Relaxed surfaces of CuNb2Te4 (P21/m)

Miller indices refer to the conventional cell with roughly a = 13.4 Å, b = 3.7 Å, c = 7.3 Å, beta = 107.9°. A slab's termination, or an adsorbate's site, needn't be the most stable one. Unless it was free, the lattice is the bulk crystal's, which may come from another functional.

A (001) slab with Nb4Te8 beyond the crystal's formula (2 Cu, 8 Nb and 16 Te atoms), relaxed in r2SCAN+rVV10:
26
Lattice="3.6725 0 0 0 13.4199 0 0 0 25.7486" pbc="T T F"
Te 0.918 7.318 7.331
Te 0.918 0.555 7.424
Te 2.754 4.017 7.933
Te 2.754 10.765 7.986
Nb 2.754 6.607 9.293
Nb 0.918 9.127 9.443
Nb 2.754 13.339 9.418
Nb 0.918 2.454 9.456
Te 0.918 5.045 10.887
Te 0.918 11.685 10.917
Te 2.754 1.849 11.43
Te 2.754 8.379 11.386
Cu 2.754 12.841 12.318
Cu 0.918 5.196 13.43
Te 0.918 2.768 14.319
Te 0.918 9.658 14.362
Te 2.754 6.353 14.832
Te 2.754 12.992 14.862
Nb 2.754 2.163 16.293
Nb 0.918 4.699 16.33
Nb 2.754 8.91 16.305
Nb 0.918 11.431 16.455
Te 0.918 0.6 17.815
Te 0.918 7.273 17.763
Te 2.754 4.063 18.325
Te 2.754 10.72 18.417

A (001) slab with Nb4Te8 beyond the crystal's formula (6 Cu, 16 Nb and 32 Te atoms), relaxed in r2SCAN+rVV10:
54
Lattice="7.345 0 0 0 13.4199 0 0 0 27.5197" pbc="T T F"
Cu 0.918 2.894 7.703
Te 0.919 7.307 8.209
Te 4.59 7.351 8.224
Te 0.918 0.434 8.257
Te 4.591 0.558 8.29
Te 2.834 4.046 8.785
Te 6.347 4.046 8.783
Te 2.761 10.746 8.881
Te 6.42 10.747 8.879
Nb 2.749 6.616 10.182
Nb 6.433 6.616 10.18
Nb 0.917 9.101 10.343
Nb 2.776 13.333 10.304
Nb 6.405 13.334 10.303
Nb 0.918 2.399 10.365
Nb 4.591 2.411 10.351
Nb 4.592 9.12 10.359
Te 0.917 5.013 11.744
Te 4.592 5.031 11.758
Te 0.916 11.675 11.788
Te 4.593 11.678 11.822
Te 2.754 1.828 12.329
Te 6.427 1.827 12.329
Te 2.751 8.369 12.29
Te 6.43 8.366 12.292
Cu 2.741 12.822 13.215
Cu 6.44 12.825 13.225
Cu 0.905 5.212 14.295
Cu 4.604 5.216 14.305
Te 0.918 2.791 15.19
Te 4.591 2.79 15.191
Te 0.915 9.672 15.228
Te 4.594 9.669 15.229
Te 2.752 6.359 15.698
Te 6.429 6.363 15.732
Te 2.753 13.007 15.761
Te 6.428 13.025 15.775
Nb 2.754 2.207 17.169
Nb 6.427 2.218 17.155
Nb 0.94 4.704 17.216
Nb 4.569 4.704 17.216
Nb 2.753 8.918 17.161
Nb 6.428 8.937 17.177
Nb 0.912 11.421 17.34
Nb 4.596 11.421 17.338
Te 0.925 7.291 18.64
Te 4.584 7.291 18.639
Te 0.998 0.571 18.737
Te 4.511 0.571 18.735
Te 2.754 4.06 19.23
Te 6.427 4.184 19.263
Te 2.755 10.686 19.296
Te 6.426 10.731 19.311
Cu 6.427 1.724 19.816

A (001) slab with Nb4Te8 beyond the crystal's formula (6 Cu, 16 Nb and 32 Te atoms), relaxed in r2SCAN+rVV10:
54
Lattice="3.6725 0 0 0 26.8399 0 0 0 27.5197" pbc="T T F"
Cu 0.918 16.272 7.606
Te 0.918 7.285 8.242
Te 0.918 13.833 8.171
Te 0.918 20.815 8.186
Te 0.918 0.542 8.376
Te 2.754 17.527 8.735
Te 2.754 10.713 8.85
Te 2.754 3.999 8.884
Te 2.754 24.199 8.898
Nb 2.754 20.075 10.147
Nb 2.754 6.6 10.216
Nb 2.754 13.341 10.238
Nb 0.918 9.104 10.344
Nb 0.918 15.788 10.293
Nb 0.918 2.441 10.403
Nb 0.918 22.544 10.36
Nb 2.754 26.743 10.369
Te 0.918 18.433 11.69
Te 0.918 5.048 11.813
Te 0.918 11.687 11.75
Te 0.918 25.088 11.863
Te 2.754 8.386 12.296
Te 2.754 15.242 12.27
Te 2.754 21.776 12.29
Te 2.754 1.84 12.378
Cu 2.754 12.818 13.163
Cu 2.754 26.256 13.273
Cu 0.918 18.621 14.246
Cu 0.918 5.22 14.357
Te 0.918 16.198 15.142
Te 0.918 2.796 15.249
Te 0.918 9.652 15.224
Te 0.918 23.102 15.229
Te 2.754 12.989 15.707
Te 2.754 19.79 15.657
Te 2.754 6.35 15.769
Te 2.754 26.444 15.83
Nb 2.754 15.597 17.117
Nb 2.754 2.249 17.227
Nb 2.754 8.933 17.176
Nb 0.918 18.135 17.151
Nb 2.754 22.333 17.16
Nb 0.918 4.696 17.282
Nb 0.918 11.438 17.304
Nb 0.918 24.803 17.373
Te 0.918 14.039 18.636
Te 0.918 20.678 18.621
Te 0.918 7.325 18.67
Te 0.918 0.51 18.785
Te 2.754 17.496 19.144
Te 2.754 4.204 19.348
Te 2.754 10.753 19.277
Te 2.754 24.062 19.333
Cu 2.754 1.766 19.913

A (001) slab with Te2 beyond the crystal's formula (8 Cu, 16 Nb and 34 Te atoms), relaxed in r2SCAN+rVV10:
58
Lattice="7.345 0 0 0 13.4199 0 0 0 32.6195" pbc="T T F"
Te 2.755 6.123 8.543
Cu 1.011 5.23 10.071
Cu 4.499 5.231 10.071
Te 0.922 9.665 10.747
Te 4.587 9.665 10.747
Te 0.903 2.76 10.806
Te 4.606 2.76 10.806
Te 6.428 6.336 11.316
Te 2.755 13.058 11.403
Te 6.427 13.056 11.415
Te 2.754 6.412 11.556
Nb 6.425 8.935 12.704
Nb 2.756 8.996 12.732
Nb 2.755 2.217 12.838
Nb 6.427 2.217 12.86
Nb 0.885 4.67 12.895
Nb 4.625 4.672 12.894
Nb 0.925 11.427 12.9
Nb 4.584 11.425 12.903
Te 0.91 7.34 14.281
Te 4.597 7.338 14.284
Te 0.922 0.565 14.363
Te 4.588 0.563 14.364
Te 6.429 10.665 14.829
Te 2.756 4.129 14.864
Te 6.426 4.126 14.897
Te 2.752 10.704 14.86
Cu 2.754 1.718 15.773
Cu 6.428 1.7 15.782
Cu 0.917 7.535 16.837
Cu 4.591 7.517 16.847
Te 0.919 5.109 17.722
Te 4.589 5.106 17.756
Te 0.916 11.99 17.791
Te 4.593 11.951 17.76
Te 2.748 1.897 18.335
Te 6.435 1.895 18.339
Te 2.757 8.672 18.255
Te 6.423 8.67 18.256
Nb 2.72 4.563 19.726
Nb 6.46 4.565 19.724
Nb 2.761 11.23 19.717
Nb 6.42 11.228 19.719
Nb 0.918 7.018 19.76
Nb 4.591 7.018 19.782
Nb 4.589 0.239 19.887
Nb 0.92 0.3 19.915
Te 4.591 2.823 21.064
Te 0.918 9.6 21.205
Te 4.59 9.598 21.216
Te 0.917 2.899 21.304
Te 2.739 6.475 21.813
Te 6.442 6.475 21.813
Te 2.758 12.99 21.873
Te 6.423 12.99 21.873
Cu 2.846 4.004 22.548
Cu 6.334 4.005 22.549
Te 4.59 3.112 24.076

A (001) slab (4 Cu, 8 Nb and 16 Te atoms), relaxed in r2SCAN+rVV10:
28
Lattice="3.6725 0 0 0 13.4199 0 0 0 29.7213" pbc="T T F"
Te 0.918 9.157 9.093
Te 0.918 2.928 9.425
Cu 2.754 10.819 9.376
Te 2.754 13.2 9.845
Te 2.754 6.243 9.933
Nb 2.754 8.878 11.25
Nb 0.918 11.416 11.32
Nb 2.754 2.248 11.414
Nb 0.918 4.734 11.516
Te 0.918 0.529 12.866
Te 0.918 7.361 12.877
Te 2.754 10.691 13.297
Te 2.754 4.115 13.475
Cu 2.754 1.664 14.298
Cu 0.918 7.571 15.423
Te 0.918 5.12 16.246
Te 0.918 11.964 16.425
Te 2.754 1.874 16.844
Te 2.754 8.706 16.855
Nb 2.754 4.501 18.205
Nb 0.918 6.988 18.307
Nb 2.754 11.239 18.402
Nb 0.918 0.357 18.471
Te 0.918 2.992 19.789
Te 0.918 9.456 19.876
Te 2.754 6.307 20.297
Cu 0.918 11.836 20.346
Te 2.754 0.078 20.628

A (001) slab with Nb4Te10 beyond the crystal's formula (6 Cu, 16 Nb and 34 Te atoms), relaxed in r2SCAN+rVV10:
56
Lattice="7.345 0 0 0 13.4199 0 0 0 32.6195" pbc="T T F"
Te 2.714 6.07 8.734
Cu 4.58 5.252 10.096
Te 4.58 9.632 10.734
Te 4.612 2.772 10.822
Te 0.92 2.876 10.841
Te 0.908 9.664 10.757
Te 6.484 6.312 11.338
Te 2.75 13.067 11.4
Te 6.432 13.071 11.417
Te 2.665 6.386 11.495
Nb 6.394 8.915 12.697
Nb 2.754 8.981 12.727
Nb 2.741 2.211 12.836
Nb 6.442 2.226 12.866
Nb 0.861 4.695 12.923
Nb 4.649 4.702 12.902
Nb 0.936 11.442 12.891
Nb 4.569 11.423 12.877
Te 4.59 0.556 14.343
Te 4.582 7.334 14.29
Te 0.908 7.351 14.289
Te 0.925 0.566 14.375
Te 2.752 10.706 14.847
Te 6.425 10.669 14.806
Te 2.764 4.127 14.853
Te 6.416 4.123 14.919
Cu 2.779 1.718 15.772
Cu 6.411 1.689 15.78
Cu 0.934 7.547 16.839
Cu 4.566 7.517 16.847
Te 0.929 5.112 17.701
Te 4.581 5.108 17.767
Te 4.593 11.949 17.772
Te 0.92 11.986 17.814
Te 6.42 8.669 18.244
Te 2.763 1.901 18.33
Te 6.438 1.884 18.331
Te 2.755 8.679 18.277
Nb 2.696 4.533 19.717
Nb 6.484 4.54 19.697
Nb 2.776 11.232 19.743
Nb 6.409 11.214 19.729
Nb 0.903 7.009 19.753
Nb 4.604 7.025 19.783
Nb 0.951 0.32 19.923
Nb 4.591 0.254 19.892
Te 4.68 2.849 21.125
Te 0.913 9.584 21.202
Te 4.595 9.588 21.22
Te 0.861 2.923 21.282
Te 6.425 6.359 21.779
Te 2.733 6.463 21.798
Te 2.765 13.023 21.886
Te 6.437 12.992 21.862
Cu 2.765 3.983 22.524
Te 4.631 3.166 23.886
